Relaxed point defects in CdZn3O4 (Pmn21)

Each is one defect in a periodic cell, named by the atoms that it adds and removes. Nearby atoms may have rearranged, and its site needn't be the most stable one. Unless it was free, the lattice is the bulk crystal's, which may come from another functional.

One O vacancy (Cd8O31Zn24, charge +2), relaxed in r2SCAN+rVV10:
63
Lattice="6.6351 5.738 -5.3207 6.6351 -5.738 -5.3207 -6.6351 5.738 -5.3207" pbc="T T T"
O 6.636 4.805 -13.698
Zn 4.957 3.792 -13.32
Zn 8.314 3.791 -13.319
O 4.846 3.794 -11.36
O 8.426 3.794 -11.359
O 6.635 1.182 -11.342
O 1.77 3.753 -11.335
O 1.806 9.474 -11.331
O 9.947 0.924 -11.051
O 3.281 6.623 -11.108
O 3.323 0.923 -11.049
Zn 4.963 1.948 -10.653
Zn 8.307 1.947 -10.654
Zn 1.687 1.947 -10.646
Cd 6.634 4.597 -10.553
Zn 3.298 4.713 -10.607
Cd 0.001 4.806 -10.625
Zn 1.616 7.648 -10.644
O 3.342 -1.172 -8.688
O 9.928 -1.171 -8.689
O 5.105 2.008 -8.702
O 8.165 2.007 -8.703
O 3.312 4.599 -8.654
O -1.552 7.711 -8.69
O 1.55 7.711 -8.69
O -1.562 1.971 -8.65
O 1.561 1.972 -8.65
O 6.634 -0.911 -8.419
Zn 0 0.954 -8.378
O 0 4.829 -8.405
O 6.636 4.837 -8.403
Zn 5.008 -1.923 -7.958
Zn 8.262 -1.922 -7.96
Cd 3.364 0.908 -8.011
Cd 9.905 0.908 -8.01
Zn 6.635 1.019 -8.004
Zn -1.636 3.815 -7.991
Zn 1.638 3.816 -7.991
Zn 4.967 3.804 -7.96
Zn 8.304 3.803 -7.961
Zn -0.001 6.755 -7.978
Cd -3.297 6.654 -7.93
Cd 3.296 6.652 -7.932
O 4.866 -1.985 -6.013
O 6.635 1.119 -6.043
O 4.83 3.737 -6.009
O -1.746 3.757 -6.026
O 1.747 3.758 -6.027
O 6.636 -4.629 -5.943
O 3.354 0.886 -5.788
Zn 4.948 -3.792 -5.325
Zn 3.34 -1.025 -5.285
Zn 5.019 1.91 -5.323
Cd 6.636 4.727 -5.348
Zn -3.318 4.752 -5.32
Zn 3.318 4.752 -5.32
Cd 0.002 4.857 -5.304
Zn -2.046 2.109 -5.171
Zn 2.046 2.11 -5.172
O -1.534 1.962 -3.351
O 1.532 1.962 -3.352
O 3.325 -1.138 -3.332
Zn 0 1.007 -2.603

One O vacancy (Cd20O79Zn60), relaxed in r2SCAN+rVV10:
159
Lattice="-13.2701 0 0 -6.6351 -5.738 10.6415 -6.6351 11.4761 5.3207" pbc="T T T"
O -5.094 1.99 1.949
O -14.769 1.957 2.02
O -11.765 1.955 2.022
O -8.17 1.988 1.951
O -13.266 -0.869 2.243
O -6.63 -0.913 2.235
O -13.264 4.831 2.24
Cd -9.938 0.933 2.661
Cd -3.326 0.934 2.66
Zn -6.631 1.018 2.67
Zn -14.911 3.807 2.659
Zn -11.619 3.802 2.663
Zn -8.28 3.81 2.661
Zn -4.978 3.809 2.662
Zn -13.268 1.019 2.857
O -8.43 -1.978 4.627
O -4.84 -1.976 4.631
O -6.636 1.131 4.639
O -15.011 3.676 4.626
O -11.529 3.675 4.629
O -8.422 3.744 4.618
O -4.848 3.746 4.619
O -13.269 6.867 4.641
O -6.634 6.872 4.65
O -18.126 9.483 4.626
O -15.051 9.486 4.627
O -11.486 9.486 4.625
O -8.411 9.484 4.628
O -14.946 -1.892 4.666
O -11.596 -1.893 4.666
O -16.564 0.913 4.887
O -9.978 0.91 4.886
O -16.576 6.613 4.893
O -9.959 6.614 4.893
Cd -13.272 -0.495 5.183
Zn -16.559 -1.021 5.341
Zn -9.981 -1.023 5.339
Cd -6.636 -0.95 5.339
Zn -14.848 1.839 5.275
Zn -11.693 1.837 5.279
Zn -8.317 1.917 5.319
Zn -4.957 1.919 5.32
Zn -16.558 4.678 5.331
Zn -9.981 4.678 5.331
Cd -13.27 4.8 5.337
Cd -6.636 4.788 5.323
Zn -18.224 7.655 5.328
Zn -14.94 7.661 5.329
Zn -11.595 7.66 5.327
Zn -8.312 7.657 5.332
Zn -16.591 10.453 5.346
Cd -13.268 10.535 5.331
Zn -9.947 10.454 5.347
Cd -6.633 10.53 5.351
O -14.794 1.978 7.234
O -11.753 1.977 7.239
O -14.815 -3.75 7.289
O -11.734 -3.753 7.289
O -8.178 -3.75 7.291
O -5.099 -3.749 7.292
O -16.599 -1.131 7.307
O -9.95 -1.135 7.305
O -18.369 1.986 7.28
O -8.179 1.986 7.279
O -16.584 4.59 7.295
O -9.956 4.592 7.295
O -18.359 7.743 7.289
O -14.81 7.714 7.287
O -11.726 7.715 7.286
O -8.174 7.741 7.293
O -16.592 10.329 7.313
O -9.941 10.329 7.313
O -13.278 -0.877 7.44
O -19.905 4.842 7.545
O -6.64 -0.91 7.565
O -13.273 4.83 7.554
Zn -14.893 -1.902 7.936
Zn -11.662 -1.903 7.931
Zn -18.257 -1.926 8.004
Zn -8.292 -1.929 8.006
Cd -9.968 0.948 7.976
Cd -16.578 0.951 7.976
Zn -13.276 1.009 8.01
Zn -6.64 1.019 7.996
Zn -18.264 3.814 7.983
Zn -14.916 3.792 7.973
Zn -11.627 3.796 7.968
Zn -8.278 3.812 7.983
Cd -16.593 6.668 7.992
Cd -9.944 6.669 7.994
Zn -19.9 6.771 7.992
Zn -13.268 6.757 8.007
Zn -14.916 9.541 7.987
Zn -11.614 9.539 7.991
Zn -18.269 9.56 8.021
Zn -8.264 9.561 8.021
O -15.039 -1.971 9.912
O -11.504 -1.972 9.908
O -18.13 3.76 9.943
O -15.056 3.762 9.934
O -11.486 3.762 9.931
O -8.412 3.76 9.942
O -13.272 -4.602 9.959
O -6.634 -4.61 9.968
O -18.13 -2.002 9.97
O -8.409 -2.001 9.972
O -19.906 1.142 9.962
O -13.272 1.147 9.962
O -19.905 6.886 9.954
O -13.271 6.885 9.97
O -16.598 -4.828 10.237
O -9.944 -4.827 10.237
O -16.586 0.91 10.201
O -9.956 0.909 10.201
O -16.618 6.679 10.213
O -9.926 6.681 10.215
Zn -14.942 -3.796 10.627
Zn -11.603 -3.796 10.625
Zn -16.581 -1.017 10.642
Zn -9.961 -1.02 10.641
Zn -21.58 1.934 10.642
Zn -18.234 1.934 10.643
Zn -14.947 1.939 10.649
Zn -11.596 1.939 10.647
Zn -16.596 4.745 10.649
Zn -9.947 4.745 10.647
Cd -13.27 4.799 10.649
Zn -21.542 7.738 10.645
Zn -18.27 7.738 10.646
Zn -18.256 -3.825 10.69
Zn -8.284 -3.825 10.689
Cd -19.904 -0.932 10.655
Cd -13.27 -0.936 10.659
Cd -19.906 4.817 10.652
Zn -14.951 7.669 10.653
Zn -11.594 7.671 10.655
O -16.591 -1.147 12.614
O -9.941 -1.146 12.613
O -21.449 1.986 12.604
O -18.361 1.983 12.604
O -14.812 1.991 12.608
O -11.727 1.989 12.606
O -23.224 4.612 12.615
O -16.586 4.611 12.617
O -13.265 -0.902 12.878
O -19.906 4.826 12.875
O -13.269 4.834 12.87
Cd -23.224 0.933 13.312
Cd -16.586 0.932 13.313
Zn -19.906 1.025 13.315
Zn -13.27 1.028 13.325
Zn -21.561 3.816 13.306
Zn -18.251 3.813 13.304
Zn -14.92 3.822 13.312
Zn -11.618 3.82 13.309
Cd -23.225 6.687 13.326
Cd -16.593 6.687 13.327
Zn -19.912 6.754 13.312
Zn -13.274 6.76 13.327

One O vacancy (Cd20O79Zn60, charge +1, atomic moments summing to 0.6 μB), relaxed in r2SCAN+rVV10:
159
Lattice="-13.2701 0 0 -6.6351 -5.738 10.6415 -6.6351 11.4761 5.3207" pbc="T T T"
O -8.16 2.003 1.94
O -5.103 2.005 1.94
O -14.808 1.977 2.001
O -11.724 1.981 2.001
O -13.269 -0.918 2.242
O -6.633 -0.914 2.222
Zn -13.264 0.978 2.519
Cd -9.912 0.924 2.634
Cd -3.352 0.922 2.631
Zn -6.631 1.013 2.65
Zn -14.915 3.829 2.653
Zn -11.616 3.834 2.652
Zn -8.278 3.819 2.662
Zn -4.982 3.821 2.662
O -8.422 -1.994 4.617
O -4.849 -1.993 4.617
O -14.974 -1.898 4.644
O -11.565 -1.9 4.641
O -6.635 1.114 4.619
O -15.017 3.711 4.621
O -11.524 3.715 4.62
O -8.426 3.745 4.621
O -4.845 3.745 4.621
O -13.27 6.875 4.633
O -6.635 6.876 4.647
O -18.112 9.479 4.622
O -15.045 9.493 4.618
O -11.494 9.493 4.616
O -8.426 9.48 4.624
O -16.617 0.887 4.858
O -9.926 0.889 4.86
O -16.573 6.632 4.882
O -9.965 6.635 4.881
Cd -13.268 -0.61 5.2
Zn -16.585 -1.042 5.341
Zn -9.955 -1.042 5.341
Cd -6.636 -0.962 5.332
Zn -8.273 1.925 5.319
Zn -4.998 1.924 5.32
Zn -16.581 4.72 5.326
Zn -9.96 4.724 5.324
Cd -13.271 4.819 5.347
Cd -6.635 4.794 5.316
Zn -18.224 7.652 5.32
Zn -14.937 7.674 5.323
Zn -11.602 7.673 5.32
Zn -8.314 7.654 5.324
Zn -16.58 10.458 5.33
Cd -13.269 10.547 5.319
Zn -9.959 10.459 5.33
Cd -6.633 10.498 5.302
Zn -15.108 1.96 5.379
Zn -11.434 1.966 5.381
O -8.174 -3.754 7.3
O -5.099 -3.752 7.299
O -14.81 -3.734 7.277
O -11.734 -3.738 7.277
O -16.594 -1.126 7.3
O -9.949 -1.129 7.3
O -18.363 1.983 7.275
O -14.808 1.978 7.273
O -11.737 1.981 7.274
O -8.183 1.985 7.275
O -16.579 4.582 7.285
O -9.962 4.585 7.284
O -18.357 7.718 7.28
O -14.81 7.707 7.281
O -11.729 7.706 7.278
O -8.18 7.718 7.283
O -16.588 10.323 7.297
O -9.95 10.321 7.297
O -13.27 -0.87 7.437
O -19.905 4.831 7.535
O -6.638 -0.905 7.556
O -13.273 4.827 7.558
Zn -14.895 -1.897 7.944
Zn -11.647 -1.903 7.945
Zn -18.26 -1.925 7.993
Zn -8.286 -1.929 7.997
Cd -16.607 0.933 8.023
Cd -9.939 0.932 8.022
Zn -13.273 1.01 8.016
Zn -6.639 1.021 7.993
Zn -18.263 3.813 7.979
Zn -14.917 3.815 8
Zn -11.626 3.821 8.002
Zn -8.28 3.815 7.978
Cd -16.585 6.658 7.992
Cd -9.954 6.66 7.992
Zn -19.902 6.754 7.984
Zn -13.27 6.759 8.011
Zn -18.241 9.524 7.998
Zn -14.911 9.532 7.977
Zn -11.627 9.529 7.977
Zn -8.298 9.524 8.001
O -13.271 -4.594 9.943
O -15.036 -1.959 9.911
O -11.504 -1.959 9.912
O -18.13 3.768 9.934
O -15.054 3.768 9.949
O -8.413 3.769 9.934
O -19.905 6.894 9.945
O -6.634 -4.61 10.006
O -18.127 -1.982 9.959
O -8.411 -1.981 9.962
O -19.907 1.153 9.954
O -13.271 1.15 9.961
O -11.488 3.769 9.95
O -13.272 6.875 9.973
O -16.584 -4.823 10.225
O -9.955 -4.822 10.227
O -16.589 0.919 10.229
O -9.954 0.917 10.228
O -16.614 6.678 10.211
O -9.928 6.681 10.212
Zn -18.224 -3.805 10.648
Zn -14.931 -3.787 10.617
Zn -11.611 -3.787 10.617
Zn -8.314 -3.805 10.648
Zn -16.577 -1.013 10.65
Cd -19.904 -0.918 10.65
Zn -21.574 1.949 10.645
Zn -18.242 1.949 10.646
Cd -19.906 4.823 10.643
Zn -21.546 7.726 10.638
Zn -18.264 7.725 10.638
Zn -9.962 -1.014 10.652
Cd -13.27 -0.928 10.669
Zn -14.942 1.944 10.655
Zn -11.601 1.944 10.654
Zn -16.6 4.746 10.652
Zn -9.943 4.749 10.651
Cd -13.272 4.802 10.676
Zn -14.945 7.659 10.658
Zn -11.6 7.661 10.658
O -16.585 -1.137 12.618
O -9.945 -1.137 12.62
O -21.447 1.994 12.6
O -18.368 1.992 12.602
O -14.81 1.995 12.609
O -11.733 1.994 12.608
O -23.221 4.616 12.615
O -16.589 4.614 12.615
O -19.903 -0.903 12.878
O -13.266 -0.895 12.885
O -19.906 4.835 12.863
O -13.27 4.837 12.898
Cd -23.223 0.946 13.302
Cd -16.59 0.947 13.301
Zn -19.91 1.033 13.311
Zn -13.272 1.033 13.324
Zn -21.556 3.821 13.3
Zn -18.257 3.82 13.297
Zn -14.928 3.822 13.306
Zn -11.612 3.821 13.303
Cd -23.211 6.691 13.312
Cd -16.603 6.689 13.314
Zn -19.91 6.76 13.299
Zn -13.27 6.762 13.346

One O vacancy (Cd8O31Zn24, charge +2), relaxed in HSE06:
63
Lattice="6.6351 5.738 -5.3207 6.6351 -5.738 -5.3207 -6.6351 5.738 -5.3207" pbc="T T T"
O 6.635 4.816 -13.715
Zn 4.957 3.797 -13.321
Zn 8.314 3.798 -13.32
O 4.849 3.795 -11.355
O 8.422 3.796 -11.354
O 6.635 1.163 -11.335
O 1.766 3.752 -11.33
O 1.802 9.481 -11.33
O 3.324 0.924 -11.07
O 9.946 0.924 -11.071
O 3.289 6.629 -11.119
Zn 4.964 1.939 -10.651
Zn 8.306 1.94 -10.652
Zn 1.689 1.941 -10.647
Zn 3.294 4.715 -10.609
Cd 0 4.8 -10.625
Zn 1.621 7.65 -10.643
Cd 6.637 4.55 -10.534
O 3.342 -1.156 -8.68
O 9.928 -1.155 -8.679
O 5.099 1.999 -8.698
O 8.17 1.999 -8.697
O 3.311 4.61 -8.652
O -1.554 7.713 -8.687
O 1.554 7.713 -8.686
O -1.568 1.97 -8.646
O 1.567 1.97 -8.646
O 6.635 -0.911 -8.432
Zn -0.001 0.964 -8.401
O 0 4.827 -8.418
O 6.635 4.838 -8.414
Zn 5.007 -1.919 -7.957
Zn 8.263 -1.92 -7.958
Cd 3.363 0.912 -8.013
Cd 9.907 0.912 -8.012
Zn 6.634 1.019 -7.995
Zn -1.639 3.817 -7.989
Zn 1.639 3.817 -7.989
Zn 4.963 3.8 -7.964
Zn 8.308 3.8 -7.965
Zn 0 6.757 -7.977
Cd -3.293 6.657 -7.94
Cd 3.292 6.657 -7.94
O 4.87 -1.986 -6.009
O 6.635 1.114 -6.029
O 4.835 3.743 -6.009
O -1.745 3.757 -6.02
O 1.747 3.757 -6.02
O 6.635 -4.638 -5.936
O 3.347 0.891 -5.8
Cd 6.636 4.728 -5.354
Zn 4.946 -3.797 -5.326
Zn 3.342 -1.023 -5.288
Zn 5.014 1.912 -5.323
Zn -3.318 4.755 -5.317
Cd -0.001 4.848 -5.306
Zn 3.32 4.756 -5.316
Zn -2.058 2.118 -5.162
Zn 2.059 2.117 -5.163
O 3.324 -1.128 -3.331
O -1.537 1.957 -3.347
O 1.537 1.957 -3.348
Zn 0 1.008 -2.597

One O vacancy (Cd8O31Zn24, charge +1, atomic moments summing to 0.5 μB), relaxed in HSE06:
63
Lattice="6.6351 5.738 -5.3207 6.6351 -5.738 -5.3207 -6.6351 5.738 -5.3207" pbc="T T T"
O 6.635 4.813 -13.733
Zn 4.968 3.794 -13.282
Zn 8.302 3.794 -13.282
O 1.784 9.5 -11.361
O 6.635 1.129 -11.342
O 1.776 3.735 -11.327
O 4.919 3.829 -11.318
O 8.352 3.829 -11.318
O 3.348 0.922 -11.058
O 9.923 0.922 -11.057
O 3.293 6.628 -11.112
Cd 6.635 5.043 -10.724
Zn 1.682 1.914 -10.626
Zn 5.007 1.984 -10.641
Zn 8.264 1.984 -10.641
Zn 3.318 4.703 -10.619
Cd 0 4.787 -10.64
Zn 1.646 7.674 -10.648
O 3.328 -1.159 -8.674
O 9.942 -1.159 -8.674
O 5.098 1.983 -8.681
O 8.172 1.983 -8.681
O 3.304 4.608 -8.652
O -1.556 7.717 -8.683
O 1.556 7.717 -8.683
O -1.547 1.954 -8.634
O 1.547 1.954 -8.634
O 6.635 4.846 -8.501
O 6.635 -0.923 -8.416
O 0 4.818 -8.427
Zn 0 0.967 -8.127
Zn 4.994 -1.939 -7.965
Zn 8.276 -1.939 -7.965
Cd 3.356 0.912 -8.009
Cd 9.914 0.912 -8.008
Zn 6.635 1.012 -7.971
Zn -1.643 3.807 -7.98
Zn 1.643 3.807 -7.98
Zn 5.001 3.819 -8.016
Zn 8.27 3.819 -8.016
Zn 0 6.751 -7.988
Cd -3.297 6.66 -7.938
Cd 3.297 6.66 -7.937
O 6.635 -4.635 -5.962
O 4.86 -2.004 -6.006
O 6.635 1.113 -6.003
O -1.738 3.719 -6.007
O 1.739 3.718 -6.007
O 4.852 3.763 -6.041
O 3.343 0.89 -5.791
Zn 4.953 -3.824 -5.305
Zn 3.319 -1.035 -5.298
Zn 4.989 1.936 -5.327
Zn -3.309 4.725 -5.32
Zn 3.31 4.724 -5.32
Cd 0.001 4.827 -5.299
Cd 6.635 4.752 -5.327
Zn -1.852 1.974 -5.244
Zn 1.851 1.972 -5.245
O -1.542 1.95 -3.351
O 1.542 1.95 -3.351
O 3.332 -1.129 -3.331
Zn 0 0.992 -2.609

One O vacancy (Cd8O31Zn24), loosely relaxed in HSE06:
63
Lattice="6.6351 5.738 -5.3207 6.6351 -5.738 -5.3207 -6.6351 5.738 -5.3207" pbc="T T T"
O 6.635 4.851 -13.726
Zn 4.989 3.813 -13.269
Zn 8.281 3.813 -13.269
O 1.765 9.513 -11.365
O 6.635 1.11 -11.336
O 1.785 3.726 -11.333
O 4.939 3.828 -11.303
O 8.332 3.827 -11.302
O 3.342 0.914 -11.073
O 9.929 0.914 -11.072
O 3.326 6.646 -11.094
Cd 6.635 5.177 -10.773
Zn 1.667 1.901 -10.6
Zn 5.003 1.982 -10.644
Zn 8.267 1.982 -10.644
Zn 3.33 4.712 -10.628
Zn 1.678 7.683 -10.647
Cd 0 10.53 -10.6
O 3.32 -1.148 -8.668
O 9.95 -1.148 -8.668
O 5.089 1.974 -8.675
O 8.181 1.973 -8.675
O 3.301 4.608 -8.653
O -1.553 7.729 -8.675
O 1.553 7.728 -8.675
O -1.515 1.945 -8.625
O 1.515 1.945 -8.625
O 6.635 4.843 -8.527
O 6.635 -0.924 -8.405
O 0 4.821 -8.441
Zn 4.984 -1.959 -7.985
Zn 8.286 -1.96 -7.984
Cd 3.331 0.923 -7.99
Cd 9.939 0.923 -7.991
Zn 6.635 1.014 -7.961
Zn -1.642 3.8 -7.976
Zn 1.643 3.801 -7.977
Zn 5.012 3.826 -8.025
Zn 8.258 3.826 -8.025
Cd -3.322 6.68 -7.972
Cd 3.322 6.68 -7.971
Zn 0 6.752 -7.989
Zn 0 1.011 -7.809
O 6.635 -4.621 -5.997
O 4.851 -2.012 -6.012
O 6.635 1.122 -5.987
O -1.738 3.696 -6.003
O 1.739 3.695 -6.004
O 4.871 3.775 -6.045
O 3.309 0.907 -5.773
Zn -1.606 1.854 -5.356
Zn 1.606 1.853 -5.357
Zn 4.969 -3.837 -5.28
Zn 3.306 -1.027 -5.307
Cd 6.635 -0.957 -5.338
Zn 4.957 1.945 -5.326
Zn -3.3 4.701 -5.323
Zn 3.301 4.7 -5.323
Cd 0.001 4.804 -5.297
O -1.532 1.954 -3.393
O 1.532 1.953 -3.393
O 3.334 -1.13 -3.332
Zn 0 0.992 -2.63
